Relaxed structures: P3221 SiO2(10-10) on 4H SiC(11-20)

2 cells of SiO2(10-10) on 1 of SiC(11-20), with [0001] along [1-100]; the film is strained by +3.2% and −1.1% in the plane and −0.2% along its normal. The learned potential PET-MAD placed the film on the substrate, for up to three pairs of terminations. DFT then relaxed up to 6 Å on each side of the interface, with the rest of the substrate held and the rest of the film rigid, and the same atoms of each slab alone.

The interface (48 C, 60 O and 78 Si atoms), relaxed in r2SCAN+rVV10:
186
Lattice="5.3243 0 0 0 10.0628 0 0 0 51.84" pbc="T T F"
C 2.645 1.851 6.547
C 0.902 4.351 6.628
C 2.679 6.88 6.551
C 4.418 9.383 6.63
Si 2.85 0.123 6.789
Si 1.081 2.62 6.816
Si 2.468 5.153 6.792
Si 4.242 7.652 6.818
Si 3.545 2.509 8.038
Si 1.777 7.544 8.039
C 5.302 1.866 8.085
C 3.55 4.388 8.082
Si 5.302 5.022 8.063
C 0.02 6.898 8.085
C 1.769 9.423 8.082
Si 0.018 10.053 8.066
C 2.665 1.886 9.623
C 0.871 4.41 9.635
Si 2.649 5.029 9.649
C 2.658 6.919 9.621
C 4.45 9.441 9.637
Si 2.672 10.06 9.65
Si 0.885 2.518 9.653
Si 4.438 7.549 9.654
C 5.322 1.882 11.174
Si 3.547 2.513 11.167
C 3.547 4.406 11.171
Si 5.322 5.027 11.173
C 0.002 6.913 11.174
Si 1.776 7.545 11.167
C 1.777 9.437 11.171
Si 0.002 10.059 11.174
C 2.662 1.884 12.708
Si 0.887 2.515 12.708
C 0.887 4.407 12.708
Si 2.662 5.03 12.708
C 2.662 6.916 12.708
Si 4.437 7.546 12.708
C 4.437 9.438 12.708
Si 2.662 10.062 12.708
C 0 1.884 14.245
Si 3.549 2.515 14.245
C 3.549 4.407 14.245
Si 0 5.03 14.245
C 0 6.916 14.245
Si 1.775 7.546 14.245
C 1.775 9.438 14.245
Si 0 10.062 14.245
C 2.662 1.884 15.782
Si 0.887 2.515 15.782
C 0.887 4.407 15.782
Si 2.662 5.03 15.782
C 2.662 6.916 15.782
Si 4.437 7.546 15.782
C 4.437 9.438 15.782
Si 2.662 10.062 15.782
C 0 1.884 17.319
Si 3.549 2.515 17.319
C 3.549 4.407 17.319
Si 0 5.03 17.319
C 0 6.916 17.319
Si 1.775 7.546 17.319
C 1.775 9.438 17.319
Si 0 10.062 17.319
C 2.661 1.88 18.844
Si 2.663 5.03 18.848
C 2.662 6.918 18.847
Si 0.888 2.514 18.858
C 0.89 4.407 18.85
Si 4.437 7.545 18.863
C 4.443 9.439 18.87
Si 2.664 10.059 18.87
Si 0.012 0.003 20.409
C 5.323 1.887 20.405
Si 3.546 2.519 20.369
C 3.547 4.411 20.366
Si 5.323 5.022 20.384
C 0 6.914 20.409
Si 1.776 7.542 20.379
C 1.785 9.429 20.428
C 2.643 1.852 21.873
Si 0.901 2.526 21.942
C 0.912 4.413 21.921
C 2.666 6.924 21.9
Si 2.691 4.998 21.956
Si 4.432 7.545 21.953
C 4.46 9.439 21.97
Si 2.678 10.052 21.985
Si 3.582 2.501 23.311
C 3.597 4.281 23.366
Si 5.217 4.995 23.363
Si 1.789 7.512 23.419
C 0.013 1.891 23.487
C 5.312 6.879 23.515
Si 0.04 10.032 23.488
C 1.819 9.442 23.605
O 2.567 6.542 24.533
O 3.078 1.629 24.619
O 0.794 4.364 24.814
O 4.819 9.227 24.853
Si 2.146 0.47 25.206
Si 0.222 2.657 25.195
Si 4.91 7.59 25.211
Si 1.734 5.621 25.58
O 1.039 1.491 25.932
O 0.711 6.75 26.11
O 4.427 3.049 26.298
O 3.862 7.599 26.443
O 2.51 9.747 26.556
O 2.474 4.799 26.71
Si 3.616 3.882 27.412
Si 3.524 8.839 27.408
O 4.697 4.886 28.033
O 4.692 9.805 27.988
O 2.881 2.989 28.549
O 2.887 8.059 28.649
O 0.596 1.824 29.166
O 0.595 6.874 29.181
Si 5.272 0.348 29.382
Si 5.29 5.415 29.422
Si 1.707 2.888 29.7
Si 1.707 7.919 29.7
O 1.073 4.356 29.929
O 1.073 9.387 29.929
O 4.091 0.456 30.492
O 4.091 5.487 30.492
O 2.313 2.347 31.093
O 2.313 7.378 31.093
Si 3.494 1.398 31.656
Si 3.494 6.429 31.656
O 4.675 2.347 32.219
O 4.675 7.378 32.219
O 2.899 0.455 32.821
O 2.899 5.486 32.821
O 0.589 4.357 33.384
O 0.589 9.388 33.384
Si 5.281 2.888 33.612
Si 5.281 7.919 33.612
Si 1.707 0.372 33.91
Si 1.707 5.403 33.91
O 1.073 1.84 34.139
O 1.073 6.872 34.139
O 4.091 2.972 34.703
O 4.091 8.003 34.703
O 2.313 4.863 35.304
O 2.313 9.894 35.304
Si 3.494 3.913 35.867
Si 3.494 8.945 35.867
O 4.675 4.862 36.43
O 4.675 9.894 36.43
O 2.899 2.97 37.032
O 2.899 8.002 37.032
O 0.589 1.841 37.595
O 0.589 6.872 37.595
Si 5.281 0.372 37.823
Si 5.281 5.403 37.823
Si 1.707 2.888 38.121
Si 1.707 7.919 38.121
O 1.073 4.356 38.35
O 1.073 9.387 38.35
O 4.091 0.456 38.914
O 4.091 5.487 38.914
O 2.32 2.353 39.517
O 2.32 7.385 39.517
Si 3.506 1.409 40.072
Si 3.506 6.441 40.072
O 4.698 2.347 40.636
O 4.698 7.379 40.636
O 2.932 0.478 41.257
O 2.932 5.51 41.257
O 0.699 4.266 41.849
O 0.699 9.297 41.849
Si 5.311 2.834 42.045
Si 5.311 7.865 42.045
Si 1.763 0.333 42.364
Si 1.763 5.364 42.364
O 1.028 1.742 42.603
O 1.028 6.774 42.603
O 4.087 3.017 43.105
O 4.087 8.049 43.105
O 2.442 4.906 43.759
O 2.442 9.938 43.759
Si 3.809 4.19 44.187
Si 3.809 9.222 44.187
O 4.733 4.607 45.302
O 4.733 9.639 45.302

The strained slab of P3221 SiO2(10-10) alone (60 O and 30 Si atoms), relaxed in r2SCAN+rVV10:
90
Lattice="5.3243 0 0 0 10.0628 0 0 0 34.56" pbc="T T F"
O 4.353 7.974 6.591
O 4.459 1.498 7.239
O 0.763 3.937 7.379
O 3.106 5.695 7.558
Si 4.313 6.944 7.71
Si 0.269 2.513 7.874
Si 1.66 5.219 8.087
O 1.696 1.788 8.186
O 0.463 6.248 8.195
Si 3.25 1.344 8.368
O 4.199 2.689 9.167
O 3.968 7.545 9.235
O 3.046 10.046 9.152
O 2.138 4.482 9.533
Si 3.666 8.829 10.083
Si 3.45 3.842 10.204
O 4.603 4.816 10.743
O 4.845 9.733 10.752
O 2.812 8.208 11.319
O 2.928 2.881 11.383
O 0.589 1.81 11.901
O 0.622 6.811 11.899
Si 5.291 0.323 12.148
Si 5.269 5.368 12.126
Si 1.706 2.862 12.442
Si 1.706 7.893 12.442
O 1.072 4.33 12.671
O 1.072 9.361 12.671
O 4.089 0.43 13.234
O 4.089 5.461 13.234
O 2.312 2.321 13.835
O 2.312 7.352 13.835
Si 3.493 1.372 14.398
Si 3.493 6.403 14.398
O 4.674 2.321 14.961
O 4.674 7.352 14.961
O 2.898 0.429 15.563
O 2.898 5.46 15.563
O 0.587 4.33 16.126
O 0.587 9.362 16.126
Si 5.279 2.862 16.354
Si 5.279 7.893 16.354
Si 1.706 0.346 16.652
Si 1.706 5.377 16.652
O 1.072 1.814 16.881
O 1.072 6.846 16.881
O 4.089 2.946 17.445
O 4.089 7.977 17.445
O 2.312 4.837 18.046
O 2.312 9.868 18.046
Si 3.493 3.888 18.609
Si 3.493 8.919 18.609
O 4.674 4.837 19.172
O 4.674 9.868 19.172
O 2.898 2.945 19.773
O 2.898 7.976 19.773
O 0.587 1.815 20.337
O 0.587 6.846 20.337
Si 5.279 0.346 20.565
Si 5.279 5.377 20.565
Si 1.706 2.862 20.863
Si 1.706 7.893 20.863
O 1.072 4.33 21.092
O 1.072 9.361 21.092
O 4.089 0.43 21.656
O 4.089 5.461 21.656
O 2.318 2.327 22.259
O 2.318 7.359 22.259
Si 3.505 1.383 22.814
Si 3.505 6.415 22.814
O 4.697 2.321 23.378
O 4.697 7.353 23.378
O 2.931 0.452 23.999
O 2.931 5.484 23.999
O 0.698 4.24 24.591
O 0.698 9.271 24.591
Si 5.309 2.808 24.787
Si 5.309 7.839 24.787
Si 1.762 0.307 25.106
Si 1.762 5.338 25.106
O 1.027 1.716 25.345
O 1.027 6.748 25.345
O 4.086 2.991 25.847
O 4.086 8.023 25.847
O 2.44 4.88 26.501
O 2.44 9.912 26.501
Si 3.808 4.164 26.928
Si 3.808 9.195 26.928
O 4.732 4.581 28.044
O 4.732 9.613 28.044

The interface (48 C, 60 O and 78 Si atoms), relaxed in r2SCAN+rVV10:
186
Lattice="5.3243 0 0 0 10.0628 0 0 0 51.2" pbc="T T F"
C 2.645 1.851 6.532
C 2.679 6.88 6.537
C 0.902 4.351 6.614
C 4.418 9.383 6.615
Si 2.85 0.123 6.774
Si 1.081 2.62 6.801
Si 2.468 5.153 6.777
Si 4.242 7.652 6.803
Si 3.545 2.509 8.023
Si 5.302 5.022 8.049
Si 1.777 7.544 8.024
C 5.302 1.866 8.07
C 3.55 4.388 8.068
C 0.02 6.898 8.07
C 1.769 9.423 8.068
Si 0.018 10.053 8.051
C 2.665 1.886 9.608
Si 0.885 2.518 9.639
C 0.871 4.41 9.62
Si 2.649 5.029 9.635
C 2.658 6.919 9.607
Si 4.438 7.549 9.639
C 4.45 9.441 9.623
Si 2.672 10.06 9.635
C 5.322 1.882 11.159
Si 3.547 2.513 11.153
C 3.547 4.406 11.156
Si 5.322 5.027 11.159
C 0.002 6.913 11.159
Si 1.776 7.545 11.153
C 1.777 9.437 11.157
Si 0.002 10.059 11.159
C 2.662 1.884 12.693
Si 0.887 2.515 12.693
C 0.887 4.407 12.693
Si 2.662 5.03 12.693
C 2.662 6.916 12.693
Si 4.437 7.546 12.693
C 4.437 9.438 12.693
Si 2.662 10.062 12.693
C 0 1.884 14.23
Si 3.549 2.515 14.23
C 3.549 4.407 14.23
Si 0 5.03 14.23
C 0 6.916 14.23
Si 1.775 7.546 14.23
C 1.775 9.438 14.23
Si 0 10.062 14.23
C 2.662 1.884 15.767
Si 0.887 2.515 15.767
C 0.887 4.407 15.767
Si 2.662 5.03 15.767
C 2.662 6.916 15.767
Si 4.437 7.546 15.767
C 4.437 9.438 15.767
Si 2.662 10.062 15.767
C 0 1.884 17.304
Si 3.549 2.515 17.304
C 3.549 4.407 17.304
Si 0 5.03 17.304
C 0 6.916 17.304
Si 1.775 7.546 17.304
C 1.775 9.438 17.304
Si 0 10.062 17.304
C 2.663 1.882 18.839
Si 0.887 2.506 18.841
C 0.888 4.401 18.837
Si 2.66 5.031 18.836
C 2.662 6.916 18.841
Si 4.439 7.547 18.84
Si 2.669 10.06 18.849
C 4.447 9.439 18.863
Si 5.307 5.046 20.345
Si 0.026 0.008 20.404
C 0.008 1.886 20.366
Si 3.552 2.498 20.381
C 3.541 4.399 20.374
C 5.316 6.928 20.363
Si 1.775 7.534 20.387
C 1.801 9.429 20.406
C 2.656 1.872 21.918
Si 0.878 2.493 21.947
C 0.883 4.38 21.902
Si 2.632 5.03 21.891
C 2.67 6.909 21.924
Si 2.71 10.058 21.932
Si 4.446 7.535 21.957
C 4.492 9.429 22.015
Si 5.165 5.161 23.184
Si 0.177 0.162 23.418
C 5.319 1.914 23.409
Si 3.596 2.456 23.441
C 3.514 4.353 23.43
C 0.011 6.897 23.392
Si 1.723 7.45 23.469
C 1.881 9.384 23.55
O 2.788 1.721 24.744
O 2.389 6.644 24.77
Si 2.804 0.097 24.974
Si 3.022 5.167 25.001
O 4.498 0.066 25.387
O 4.486 5.33 25.703
O 2.106 4.227 25.958
O 2.255 9.345 26.251
O 0.335 2.397 26.617
Si 4.869 0.997 26.807
O 0.428 7.462 26.803
Si 4.943 6.087 27.042
Si 1.227 3.652 27.19
Si 1.25 8.738 27.356
O 3.551 1.305 27.689
O 0.342 10.011 27.726
O 0.46 4.948 27.808
O 3.563 6.403 27.812
O 2.019 3.146 28.505
O 1.995 8.3 28.714
Si 3.155 2.135 29.028
Si 3.135 7.236 29.11
O 4.395 2.996 29.616
O 4.42 8.06 29.618
O 2.618 1.158 30.214
O 2.618 6.189 30.214
O 0.307 0.028 30.777
O 0.307 5.06 30.777
Si 4.999 3.591 31.005
Si 4.999 8.622 31.005
Si 1.425 1.075 31.303
Si 1.425 6.106 31.303
O 0.792 2.543 31.532
O 0.792 7.575 31.532
O 3.809 3.675 32.096
O 3.809 8.706 32.096
O 2.031 0.534 32.697
O 2.031 5.566 32.697
Si 3.212 4.617 33.26
Si 3.212 9.648 33.26
O 4.393 0.534 33.823
O 4.393 5.566 33.823
O 2.618 3.674 34.424
O 2.618 8.705 34.424
O 0.307 2.544 34.988
O 0.307 7.575 34.988
Si 4.999 1.075 35.216
Si 4.999 6.106 35.216
Si 1.425 3.591 35.514
Si 1.425 8.622 35.514
O 0.792 0.028 35.743
O 0.792 5.059 35.743
O 3.809 1.159 36.307
O 3.809 6.191 36.307
O 2.031 3.05 36.907
O 2.031 8.081 36.907
Si 3.212 2.101 37.471
Si 3.212 7.132 37.471
O 4.393 3.05 38.034
O 4.393 8.081 38.034
O 2.618 1.158 38.635
O 2.618 6.189 38.635
O 0.307 0.028 39.198
O 0.307 5.06 39.198
Si 4.999 3.591 39.427
Si 4.999 8.622 39.427
Si 1.432 1.077 39.727
Si 1.432 6.109 39.727
O 0.78 2.539 39.973
O 0.78 7.57 39.973
O 3.777 3.652 40.493
O 3.777 8.683 40.493
O 2.099 0.581 41.109
O 2.099 5.612 41.109
Si 3.218 4.601 41.675
Si 3.218 9.632 41.675
O 4.491 0.27 42.347
O 4.491 5.301 42.347
O 2.45 3.646 42.764
O 2.45 8.677 42.764
O 0.643 1.938 43.636
O 0.643 6.969 43.636
Si 1.212 3.379 43.692
Si 1.212 8.41 43.692
Si 4.782 0.784 43.911
Si 4.782 5.816 43.911
O 0.448 4.525 44.435
O 0.448 9.557 44.435
O 3.549 1.212 44.712
O 3.549 6.243 44.712

The strained slab of P3221 SiO2(10-10) alone (60 O and 30 Si atoms), relaxed in r2SCAN+rVV10:
90
Lattice="5.3243 0 0 0 10.0628 0 0 0 34.56" pbc="T T F"
O 1.917 0.224 7.069
O 1.747 5.532 7.343
Si 2.928 9.871 8.107
Si 2.849 4.963 8.202
O 4.3 0.536 8.503
O 4.287 5.587 8.511
O 2.664 3.689 9.19
O 2.697 8.703 9.208
O 0.39 2.412 9.666
O 0.399 7.452 9.685
Si 4.987 0.997 9.89
Si 4.994 6.039 9.893
Si 1.425 3.5 10.232
Si 1.445 8.536 10.235
O 0.712 4.932 10.438
O 0.735 9.973 10.415
O 3.818 1.147 11.004
O 3.812 6.188 10.999
O 2.036 3.007 11.642
O 2.04 8.052 11.656
Si 3.241 2.076 12.19
Si 3.241 7.111 12.192
O 4.424 3.022 12.753
O 4.429 8.052 12.753
O 2.659 1.125 13.355
O 2.659 6.157 13.355
O 0.348 5.027 13.919
O 0.348 10.058 13.919
Si 5.04 3.558 14.147
Si 5.04 8.589 14.147
Si 1.467 1.042 14.445
Si 1.467 6.074 14.445
O 0.833 2.511 14.674
O 0.833 7.542 14.674
O 3.85 3.642 15.238
O 3.85 8.674 15.238
O 2.073 0.502 15.838
O 2.073 5.533 15.838
Si 3.254 4.584 16.402
Si 3.254 9.615 16.402
O 4.434 0.501 16.965
O 4.434 5.533 16.965
O 2.659 3.641 17.566
O 2.659 8.672 17.566
O 0.348 2.511 18.129
O 0.348 7.543 18.129
Si 5.04 1.042 18.358
Si 5.04 6.074 18.358
Si 1.467 3.558 18.656
Si 1.467 8.589 18.656
O 0.833 5.026 18.885
O 0.833 10.058 18.885
O 3.85 1.127 19.449
O 3.85 6.158 19.449
O 2.073 3.017 20.049
O 2.073 8.049 20.049
Si 3.254 2.068 20.612
Si 3.254 7.1 20.612
O 4.434 3.017 21.176
O 4.434 8.049 21.176
O 2.659 1.125 21.777
O 2.659 6.157 21.777
O 0.348 5.027 22.34
O 0.348 10.058 22.34
Si 5.04 3.558 22.568
Si 5.04 8.589 22.568
Si 1.474 1.045 22.869
Si 1.474 6.076 22.869
O 0.822 2.506 23.115
O 0.822 7.537 23.115
O 3.818 3.619 23.635
O 3.818 8.65 23.635
O 2.14 0.548 24.251
O 2.14 5.58 24.251
Si 3.259 4.568 24.817
Si 3.259 9.599 24.817
O 4.532 0.237 25.489
O 4.532 5.269 25.489
O 2.491 3.613 25.906
O 2.491 8.644 25.906
O 0.685 1.905 26.777
Si 1.254 3.346 26.834
O 0.685 6.937 26.777
Si 1.254 8.377 26.834
Si 4.823 0.752 27.053
Si 4.823 5.783 27.053
O 0.489 4.492 27.577
O 0.489 9.524 27.577
O 3.591 1.179 27.853
O 3.591 6.21 27.853
